Relaxed structures: Cmce Ba5Sb4(001) on Fm-3m BaS(100)

1 cell of Ba5Sb4(001) on 4 of BaS(100), with [010] along [011]; the film is strained by +1.4% and −0.3% in the plane and −0.2% along its normal. The learned potential PET-MAD placed the film on the substrate, for up to three pairs of terminations. DFT then relaxed up to 6 Å on each side of the interface, with the rest of the substrate held and the rest of the film rigid, and the same atoms of each slab alone.

The interface (49 Ba, 24 S and 20 Sb atoms), relaxed in r2SCAN+rVV10:
93
Lattice="-9.034 0 0 -4.517 -9.034 0 0 0 53.76" pbc="T T F"
S -13.549 -9.032 7.085
S -9.032 -9.032 7.085
Ba -11.289 -6.775 7.079
Ba -6.772 -6.775 7.079
S -9.032 -4.515 7.085
S -4.515 -4.515 7.085
Ba -6.772 -2.258 7.079
Ba -2.255 -2.258 7.079
Ba -13.547 -9.03 10.219
Ba -9.03 -9.03 10.219
S -11.291 -6.77 10.211
S -6.774 -6.77 10.211
Ba -9.03 -4.513 10.219
Ba -4.513 -4.513 10.219
S -6.774 -2.253 10.211
S -2.257 -2.253 10.211
Ba -11.293 -6.775 13.428
Ba -6.775 -6.775 13.428
S -9.034 -4.517 13.428
S -4.517 -4.517 13.428
Ba -6.775 -2.259 13.428
Ba -2.258 -2.259 13.428
S -4.517 0 13.428
S 0 0 13.428
S -11.293 -6.775 16.622
S -6.775 -6.775 16.622
Ba -9.034 -4.517 16.622
Ba -4.517 -4.517 16.622
S -6.775 -2.259 16.622
S -2.258 -2.259 16.622
Ba -4.517 0 16.622
Ba 0 0 16.622
S -9.023 -9.029 19.819
Ba -11.287 -6.765 19.808
Ba -6.803 -6.763 19.836
S -4.526 -4.533 19.847
Ba -6.765 -2.271 19.804
Ba -2.291 -2.268 19.824
S -0.032 -0.002 19.817
S -9.048 -4.502 19.855
S -11.324 -6.78 22.894
S -6.789 -2.269 22.879
Ba -8.987 -0.014 22.874
Ba -9.15 -9.021 23.044
S -2.287 -2.232 23.029
S -6.793 -6.784 23.058
Ba -4.529 -4.566 23.067
Ba -9.066 -4.454 23.061
Ba -7.094 -6.253 26.117
Ba -2.59 -2.5 26.111
Sb -9.384 -8.878 26.692
Sb -4.052 -5.38 27.133
Sb -8.574 -3.344 27.109
Ba -12.786 -8.869 27.223
Sb -7.175 -8.883 28.485
Ba -10.074 -6.138 28.812
Ba -5.572 -2.584 28.816
Ba -5.381 -6.273 30.337
Ba -9.9 -2.451 30.327
Sb -11.881 -8.879 30.757
Ba -8.371 -8.878 31.794
Sb -8.37 -5.292 31.799
Sb -3.854 -3.431 31.794
Sb -4.861 -8.875 32.833
Ba -11.349 -6.237 33.301
Ba -6.833 -2.485 33.301
Ba -6.83 -6.238 34.833
Ba -2.312 -2.488 34.828
Sb -9.373 -8.88 35.301
Ba -12.883 -8.88 36.339
Sb -3.85 -5.288 36.335
Sb -8.366 -3.437 36.342
Sb -7.358 -8.883 37.377
Ba -9.905 -6.237 37.843
Ba -5.385 -2.49 37.844
Ba -5.391 -6.235 39.377
Ba -9.904 -2.488 39.383
Sb -11.881 -8.879 39.845
Ba -8.371 -8.878 40.882
Sb -8.37 -5.292 40.887
Sb -3.854 -3.431 40.881
Sb -4.861 -8.875 41.921
Ba -11.337 -6.277 42.344
Ba -6.82 -2.447 42.344
Ba -6.717 -6.24 43.867
Ba -2.203 -2.485 43.862
Sb -9.488 -8.874 44.285
Sb -3.659 -5.369 45.442
Sb -8.179 -3.344 45.45
Ba -12.997 -8.874 45.467
Sb -7.437 -8.879 46.303
Ba -9.658 -6.086 46.682
Ba -5.144 -2.627 46.687

The strained slab of Cmce Ba5Sb4(001) alone (25 Ba and 20 Sb atoms), relaxed in r2SCAN+rVV10:
45
Lattice="-9.034 0 0 -4.517 -9.034 0 0 0 34.56" pbc="T T F"
Ba -7.106 -6.09 6.945
Ba -2.588 -2.617 6.942
Sb -9.309 -8.869 7.385
Ba -12.799 -8.873 8.117
Sb -4.057 -5.377 8.149
Sb -8.576 -3.333 8.149
Sb -7.22 -8.874 9.34
Ba -10.037 -6.22 9.74
Ba -5.517 -2.492 9.74
Ba -5.404 -6.27 11.271
Ba -9.919 -2.444 11.27
Sb -11.893 -8.876 11.698
Ba -8.383 -8.875 12.735
Sb -8.381 -5.289 12.74
Sb -3.865 -3.429 12.735
Sb -4.873 -8.872 13.774
Ba -11.361 -6.234 14.242
Ba -6.845 -2.482 14.242
Ba -6.842 -6.235 15.774
Ba -2.324 -2.485 15.768
Sb -9.385 -8.877 16.242
Ba -12.895 -8.877 17.28
Sb -3.862 -5.285 17.276
Sb -8.378 -3.434 17.282
Sb -7.37 -8.88 18.318
Ba -9.917 -6.234 18.784
Ba -5.397 -2.486 18.785
Ba -5.402 -6.232 20.318
Ba -9.916 -2.485 20.324
Sb -11.893 -8.876 20.786
Ba -8.383 -8.875 21.823
Sb -8.381 -5.289 21.828
Sb -3.865 -3.429 21.823
Sb -4.873 -8.872 22.862
Ba -11.349 -6.274 23.285
Ba -6.831 -2.444 23.285
Ba -6.729 -6.237 24.808
Ba -2.215 -2.482 24.803
Sb -9.499 -8.871 25.226
Ba -13.009 -8.871 26.408
Sb -3.671 -5.366 26.383
Sb -8.191 -3.341 26.391
Sb -7.449 -8.876 27.244
Ba -9.67 -6.083 27.623
Ba -5.156 -2.624 27.628
